Relaxed structures from a DFT study of interstitial Cl in In3AlAs4 (P-43m)

They can include metastable forms and reference structures, such as a clean host or a free molecule. Learned potentials proposed many of the starting structures, and made any amorphous part.

A periodic cell (Al6As24ClIn18, charge +1), relaxed in DD-RSH-CAM:
49
Lattice="-5.9727 -5.9727 5.9727 -5.9727 5.9727 5.9727 -5.9727 0 -11.9455" pbc="T T T"
As -7.434 1.427 -7.484
As -10.521 -1.47 -7.39
In -8.71 -2.768 -6.001
Al -5.946 0.105 -6.046
In -8.985 2.942 -5.995
Cl -11.527 -4.408 -5.482
As -10.532 1.404 -4.567
As -13.365 -1.46 -4.548
As -7.249 -1.266 -4.505
As -9.908 -3.965 -3.923
In -3.179 -0.083 -3.184
In -5.985 -2.967 -2.952
In -8.954 0.04 -3.003
In -11.971 2.927 -3.016
In -11.969 -2.739 -2.727
As -4.558 -1.433 -1.421
As -13.417 1.407 -1.429
As -7.399 1.442 -1.446
As -10.585 4.5 -1.435
As -10.454 -1.244 -1.276
In -8.897 -2.924 0.015
Al -5.985 0.005 -0.025
In -8.984 2.955 -0.025
Al -11.965 0.102 0.085
As -10.547 -4.441 1.326
As -13.378 -1.46 1.381
As -4.561 1.42 1.383
As -7.434 4.514 1.384
As -7.356 -1.404 1.457
As -10.523 1.478 1.488
In -3.052 -0.021 2.934
In -6.014 2.931 2.927
In -11.944 -2.976 2.987
In -5.991 -3.036 2.995
In -8.975 -0.018 2.98
In -14.86 -0.182 3.076
As -7.627 -4.619 4.316
As -10.519 -1.431 4.547
As -13.393 1.43 4.55
As -7.414 1.401 4.528
As -4.557 4.469 4.469
Al -6.366 5.633 5.591
In -8.959 -3.024 5.943
In -9.017 2.908 5.944
Al -11.969 -0.019 5.962
Al -5.986 -0.02 5.958
As -10.564 1.396 7.393
As -7.487 4.451 7.395
In -8.992 -0.014 8.917

A periodic cell (Al6As24ClIn18, net moment 1 μB), relaxed in DD-RSH-CAM:
49
Lattice="-5.9727 -5.9727 5.9727 -5.9727 5.9727 5.9727 -5.9727 0 -11.9455" pbc="T T T"
As -7.447 1.443 -7.512
Al -5.947 0.125 -6.084
In -8.8 -2.81 -5.972
In -8.99 2.956 -6.004
Cl -11.439 -4.548 -5.422
As -7.257 -1.246 -4.569
As -10.533 1.404 -4.569
As -9.585 -3.686 -3.621
In -3.221 -0.078 -3.224
In -6.072 -2.965 -2.953
In -8.967 -0.003 -3.011
In -11.987 2.941 -3.031
In -11.925 -2.805 -2.819
As -7.417 1.432 -1.462
As -10.575 4.526 -1.473
As -4.591 -1.438 -1.449
As -13.415 1.429 -1.411
As -10.512 -1.239 -1.281
In -8.892 -2.917 -0.046
Al -5.991 0.007 -0.034
In -9.004 2.958 -0.049
Al -11.97 0.119 0.103
As -10.559 -4.415 1.285
As -13.406 -1.43 1.393
As -7.368 -1.405 1.443
As -4.557 1.41 1.371
As -7.45 4.487 1.394
As -10.542 1.506 1.505
In -3.051 -0.041 2.924
In -6.026 2.899 2.921
In -6.016 -3.051 2.995
In -11.967 -2.973 2.97
In -8.995 -0.024 2.969
In -14.847 -0.079 3.089
As -7.664 -4.647 4.271
As -10.514 -1.458 4.55
As -4.572 -1.469 4.544
As -7.437 1.389 4.528
As -4.588 4.448 4.453
As -13.298 1.373 4.654
Al -6.365 5.685 5.587
In -8.931 -3.051 5.924
In -9.053 2.906 5.928
Al -11.904 -0.062 6.041
Al -5.994 -0.017 5.956
As -7.39 -1.468 7.385
As -10.524 1.38 7.443
As -7.507 4.44 7.357
In -8.959 -0.042 8.96

A periodic cell (Al6As24ClIn18, net moment 1 μB), relaxed in HSE06:
49
Lattice="-5.9727 -5.9727 5.9727 -5.9727 5.9727 5.9727 -5.9727 0 -11.9455" pbc="T T T"
As -10.516 -1.467 -7.399
As -7.418 1.367 -7.408
In -9.175 2.761 -6.056
In -8.969 -3.044 -5.981
Al -5.994 -0.027 -5.966
Al -11.942 -0.11 -5.889
As -10.523 -4.587 -4.564
As -7.404 -1.478 -4.547
As -4.565 1.396 -4.545
As -13.353 4.541 -4.529
As -10.576 1.283 -4.449
In -12.004 -3.081 -3.051
In -2.983 -0.011 -2.986
In -11.96 2.945 -2.987
In -6.024 2.969 -3.048
In -8.938 -0.059 -2.944
In -5.948 -2.795 -2.826
As -10.558 -1.559 -1.506
As -13.478 1.378 -1.529
As -7.411 1.425 -1.41
As -10.544 4.536 -1.448
As -4.528 -1.266 -1.264
Al -12.351 -0.41 -0.295
In -8.853 3.122 -0.064
In -8.992 -3.039 -0.015
Al -0.018 -0.005 -0.016
Al -6.001 0.087 0.119
As -13.642 -1.71 1.348
As -7.46 -1.428 1.425
Cl -11.437 0.559 1.387
As -7.305 4.686 1.381
As -4.571 1.476 1.52
As -9.591 2.351 2.28
In -14.933 -0.055 2.926
In -5.999 -2.979 2.972
In -3.001 -0.037 2.981
In -6.048 3.031 2.997
In -8.806 0.007 3.141
As -7.418 -4.536 4.532
As -10.55 -1.422 4.475
As -13.382 1.444 4.459
As -4.586 4.533 4.535
As -7.261 1.421 4.7
In -9.049 -3.023 5.927
Al -11.898 0.093 5.907
In -8.922 3.016 5.968
As -7.493 -1.515 7.389
As -10.516 1.495 7.355
In -9.057 -0.035 8.876

A periodic cell (Al6As24ClIn18, net moment 1 μB), relaxed in DD-RSH-CAM:
49
Lattice="-5.9727 -5.9727 5.9727 -5.9727 5.9727 5.9727 -5.9727 0 -11.9455" pbc="T T T"
As -10.518 -1.465 -7.397
As -7.415 1.365 -7.406
In -9.18 2.759 -6.061
In -8.97 -3.046 -5.983
Al -5.996 -0.026 -5.967
Al -11.94 -0.113 -5.886
As -10.525 -4.589 -4.566
As -7.401 -1.478 -4.554
As -4.568 1.393 -4.548
As -13.353 4.542 -4.536
As -10.577 1.279 -4.447
In -12.002 -3.079 -3.048
In -2.981 -0.017 -2.985
In -11.961 2.946 -2.99
In -6.025 2.971 -3.05
In -8.932 -0.061 -2.943
In -5.949 -2.797 -2.83
As -10.558 -1.552 -1.499
As -13.472 1.376 -1.524
As -7.405 1.422 -1.407
As -10.549 4.54 -1.448
As -4.536 -1.262 -1.26
Al -12.343 -0.402 -0.283
In -8.859 3.117 -0.07
In -8.992 -3.042 -0.017
Al -0.018 -0.005 -0.015
Al -6.001 0.091 0.125
As -13.642 -1.708 1.343
As -7.46 -1.427 1.419
Cl -11.432 0.564 1.396
As -7.306 4.687 1.371
As -4.574 1.478 1.523
As -9.58 2.36 2.287
In -14.932 -0.055 2.925
In -6.001 -2.978 2.971
In -3 -0.039 2.979
In -6.059 3.033 2.997
In -8.809 0.004 3.138
As -7.415 -4.54 4.535
As -10.554 -1.42 4.476
As -13.379 1.44 4.46
As -4.591 4.536 4.536
As -7.258 1.413 4.703
In -9.05 -3.024 5.926
Al -11.896 0.095 5.907
In -8.924 3.015 5.959
As -7.491 -1.514 7.387
As -10.517 1.494 7.352
In -9.055 -0.034 8.876

A periodic cell (Al6As24ClIn18, charge +1), relaxed in HSE06:
49
Lattice="-5.9727 -5.9727 5.9727 -5.9727 5.9727 5.9727 -5.9727 0 -11.9455" pbc="T T T"
As -7.435 1.432 -7.481
As -10.517 -1.47 -7.395
In -8.711 -2.767 -6.001
Al -5.946 0.101 -6.043
In -8.986 2.946 -5.994
Cl -11.526 -4.415 -5.479
As -10.528 1.408 -4.563
As -13.368 -1.461 -4.544
As -7.256 -1.271 -4.503
As -9.907 -3.962 -3.922
In -3.174 -0.079 -3.18
In -5.982 -2.968 -2.955
In -8.952 0.043 -3
In -11.97 2.931 -3.017
In -11.969 -2.739 -2.726
As -4.557 -1.436 -1.427
As -13.416 1.414 -1.431
As -7.401 1.446 -1.447
As -10.578 4.501 -1.439
As -10.452 -1.25 -1.282
In -8.901 -2.927 0.017
Al -5.985 0.004 -0.026
In -8.984 2.956 -0.024
Al -11.964 0.098 0.083
As -10.544 -4.445 1.332
As -13.382 -1.459 1.388
As -4.558 1.42 1.386
As -7.438 4.512 1.387
As -7.363 -1.406 1.457
As -10.521 1.478 1.488
In -3.047 -0.019 2.934
In -6.016 2.928 2.924
In -11.944 -2.977 2.986
In -5.992 -3.034 2.992
In -8.975 -0.016 2.98
In -14.855 -0.172 3.081
As -7.627 -4.615 4.315
As -10.518 -1.433 4.542
As -7.417 1.403 4.526
As -4.559 4.463 4.462
As -13.39 1.437 4.552
Al -6.371 5.626 5.587
In -8.962 -3.023 5.942
In -9.021 2.906 5.94
Al -11.967 -0.02 5.964
Al -5.984 -0.019 5.959
As -10.56 1.398 7.397
As -7.494 4.445 7.393
In -8.992 -0.013 8.92

A periodic cell (Al6As24ClIn18, atomic moments summing to 0.5 μB), relaxed in HSE06:
49
Lattice="-5.9727 -5.9727 5.9727 -5.9727 5.9727 5.9727 -5.9727 0 -11.9455" pbc="T T T"
As -7.447 1.447 -7.508
Al -5.948 0.12 -6.08
In -8.799 -2.809 -5.971
In -8.991 2.96 -6.003
Cl -11.444 -4.557 -5.426
As -7.262 -1.251 -4.563
As -10.531 1.409 -4.567
As -9.593 -3.692 -3.628
In -3.215 -0.074 -3.218
In -6.062 -2.966 -2.956
In -8.965 0.003 -3.01
In -11.985 2.945 -3.032
In -11.924 -2.805 -2.817
As -4.587 -1.439 -1.452
As -7.418 1.437 -1.462
As -10.568 4.526 -1.476
As -13.415 1.434 -1.415
As -10.506 -1.244 -1.287
In -8.896 -2.92 -0.039
Al -5.991 0.006 -0.034
In -9.003 2.96 -0.047
Al -11.969 0.115 0.099
As -10.557 -4.421 1.292
As -13.407 -1.43 1.4
As -7.373 -1.408 1.444
As -4.555 1.41 1.374
As -7.452 4.488 1.395
As -10.539 1.503 1.503
In -3.047 -0.038 2.926
In -6.029 2.897 2.918
In -6.016 -3.051 2.993
In -11.965 -2.974 2.971
In -8.994 -0.023 2.97
In -14.843 -0.072 3.092
As -7.664 -4.641 4.271
As -4.589 4.442 4.445
As -10.513 -1.458 4.546
As -4.567 -1.47 4.54
As -7.439 1.392 4.526
As -13.299 1.384 4.651
Al -6.372 5.675 5.58
In -8.936 -3.05 5.925
In -9.054 2.904 5.928
Al -11.907 -0.059 6.037
Al -5.993 -0.018 5.957
As -7.393 -1.47 7.39
As -10.522 1.382 7.443
As -7.514 4.434 7.358
In -8.96 -0.039 8.96

A periodic cell (Al6As24ClIn18, charge -1), relaxed in HSE06:
49
Lattice="-5.9727 -5.9727 5.9727 -5.9727 5.9727 5.9727 -5.9727 0 -11.9455" pbc="T T T"
As -7.395 1.419 -7.444
In -8.998 -2.965 -6.052
Al -6.003 0.026 -5.954
In -8.97 2.906 -5.995
As -4.511 1.417 -4.565
As -10.599 -4.545 -4.55
As -7.42 -1.359 -4.532
As -10.52 1.403 -4.542
In -11.942 -2.958 -2.982
In -2.973 -0.011 -3.018
In -5.942 2.91 -2.981
In -11.94 3.001 -3.046
In -8.977 -0.005 -2.949
As -13.409 1.442 -1.603
As -16.468 -1.41 -1.407
As -10.578 -1.378 -1.375
As -4.514 -1.371 -1.39
As -7.379 1.406 -1.415
As -10.567 4.497 -1.371
In -8.971 -2.961 -0.017
Al -5.967 0.016 0.041
In -8.89 2.992 -0.002
Al -12.05 0.097 0.11
As -7.383 -1.446 1.429
As -1.435 -1.422 1.397
Cl -13.388 1.436 1.44
As -4.536 1.457 1.442
As -7.36 4.534 1.449
As -13.399 -1.612 1.454
As -10.341 1.442 1.468
In -5.96 -2.993 2.969
In -14.976 -0.09 3.015
In -8.884 -0.019 3.015
In -2.976 0.001 2.958
In -11.869 3.014 3.016
In -5.944 2.999 3.027
As -7.414 -4.534 4.5
As -10.532 -1.416 4.525
As -4.582 -1.377 4.502
As -13.377 1.427 4.609
As -7.386 1.445 4.571
In -8.98 -2.99 5.927
Al -6.012 -5.943 5.958
Al -11.955 0.017 5.996
Al -5.989 0.004 5.989
In -8.962 2.99 5.97
As -7.413 -1.464 7.36
As -10.512 1.43 7.385
In -8.969 -0.031 8.884

A periodic cell (Al6As24ClIn18, charge +1), relaxed in DD-RSH-CAM:
49
Lattice="-5.9727 -5.9727 5.9727 -5.9727 5.9727 5.9727 -5.9727 0 -11.9455" pbc="T T T"
As -7.42 1.454 -7.485
As -10.507 -1.466 -7.39
In -8.689 -2.776 -5.997
Al -5.966 0.107 -6.044
In -8.981 2.955 -5.99
Cl -11.522 -4.412 -5.507
As -10.527 1.399 -4.569
As -4.587 1.494 -4.627
As -13.354 -1.459 -4.544
As -7.253 -1.27 -4.504
As -9.906 -4.022 -3.966
In -3.201 -0.106 -3.129
In -5.988 -2.986 -2.968
In -8.964 0.006 -2.996
In -11.944 2.955 -3.022
In -5.977 2.983 -2.988
In -11.912 -2.76 -2.756
As -7.421 1.439 -1.455
As -4.597 -1.456 -1.401
As -13.401 1.423 -1.448
As -10.585 4.499 -1.408
As -10.465 -1.26 -1.267
In -8.936 -2.964 0.017
Al -6.014 0.009 -0.022
In -8.964 2.963 0
Al -11.973 0.104 0.071
As -13.372 -1.461 1.379
As -7.391 -1.413 1.44
As -4.564 1.411 1.384
As -7.435 4.534 1.407
As -10.524 1.467 1.474
In -3.025 -0.004 2.947
In -5.987 2.949 2.934
In -5.987 -3.004 2.978
In -8.966 -0.004 2.987
In -14.855 -0.218 3.094
As -7.637 -4.595 4.304
As -10.53 -1.426 4.539
As -13.404 1.423 4.545
As -7.411 1.422 4.528
As -4.555 4.487 4.474
Al -6.385 5.646 5.56
Al -5.989 -0.015 5.947
In -8.966 -3.007 5.952
Al -11.973 -0.012 5.962
In -9.001 2.935 5.965
As -10.56 1.404 7.391
As -7.469 4.477 7.391
In -8.981 -0.004 8.921

A periodic cell (Al6As24ClIn18, atomic moments summing to 0.6 μB), relaxed in DD-RSH-CAM:
49
Lattice="-5.9727 -5.9727 5.9727 -5.9727 5.9727 5.9727 -5.9727 0 -11.9455" pbc="T T T"
As -7.426 1.478 -7.525
Al -5.992 0.094 -6.095
In -8.821 -2.855 -6.029
In -8.969 2.972 -5.986
Cl -11.492 -4.575 -5.417
As -4.633 1.508 -4.686
As -7.28 -1.296 -4.588
As -10.525 1.402 -4.577
As -9.604 -3.698 -3.677
In -3.265 -0.111 -3.224
In -6.007 -2.98 -2.98
In -8.953 -0.004 -3.017
In -11.947 2.972 -3.034
In -5.983 2.988 -2.994
In -11.883 -2.758 -2.818
As -7.415 1.427 -1.459
As -10.555 4.537 -1.461
As -4.588 -1.463 -1.419
As -13.38 1.424 -1.44
As -10.484 -1.233 -1.265
In -8.941 -2.974 -0.02
Al -6.007 -0.006 -0.031
In -8.975 2.972 -0.031
Al -11.976 0.101 0.099
As -13.407 -1.417 1.427
As -7.393 -1.429 1.424
As -4.571 1.412 1.372
As -7.443 4.495 1.412
As -10.518 1.479 1.478
In -3.019 -0.009 2.918
In -5.98 2.943 2.948
In -6.014 -3.023 3.003
In -8.962 -0.012 2.975
In -14.825 -0.035 3.138
As -7.703 -4.632 4.243
As -10.514 -1.445 4.538
As -4.561 -1.447 4.525
As -7.427 1.415 4.532
As -4.574 4.479 4.482
As -13.272 1.407 4.659
Al -6.417 5.689 5.556
In -8.948 -3.028 5.932
Al -5.996 -0.015 5.947
Al -11.923 -0.07 6.025
In -9.077 2.861 5.986
As -7.391 -1.458 7.386
As -7.514 4.431 7.35
As -10.566 1.356 7.46
In -8.959 -0.022 8.954

A periodic cell (Al6As24ClIn18, charge -1), relaxed in DD-RSH-CAM:
49
Lattice="-5.9727 -5.9727 5.9727 -5.9727 5.9727 5.9727 -5.9727 0 -11.9455" pbc="T T T"
As -7.394 1.427 -7.432
In -8.977 -2.974 -6.031
Al -11.949 0.007 -5.965
Al -5.997 0.034 -5.953
In -8.958 2.953 -5.992
As -10.59 -4.558 -4.563
As -10.515 1.422 -4.558
As -4.525 1.428 -4.55
As -7.403 -1.361 -4.545
In -11.942 -2.975 -2.994
In -8.968 0.001 -2.977
In -2.986 -0.005 -3
In -11.942 2.994 -3.031
In -5.961 2.956 -2.986
As -13.395 1.44 -1.579
As -16.48 -1.417 -1.422
As -10.556 -1.394 -1.393
As -4.531 -1.395 -1.401
As -7.38 1.414 -1.423
As -10.571 4.51 -1.376
In -8.96 -2.978 -0.005
Al -5.969 0.01 0.024
Al -0.033 0.015 -0.016
In -8.919 2.99 -0.009
Al -12.034 0.086 0.098
As -7.386 -1.436 1.434
Cl -13.387 1.423 1.435
As -4.532 1.437 1.431
As -7.376 4.537 1.445
As -13.403 -1.573 1.455
As -10.368 1.45 1.458
In -5.962 -2.992 2.974
In -14.976 -0.061 3.031
In -8.927 -0.007 3.002
In -2.978 -0.002 2.974
In -11.914 2.997 3.01
In -5.954 2.985 2.999
As -7.408 -4.541 4.511
As -10.524 -1.42 4.538
As -4.572 -1.395 4.516
As -13.363 1.41 4.62
As -7.386 1.432 4.557
In -8.964 -2.991 5.948
Al -11.944 0.005 6.006
In -8.961 2.981 5.964
As -7.401 -1.447 7.365
As -10.506 1.422 7.394
As -7.408 4.548 7.37
In -8.956 -0.021 8.915
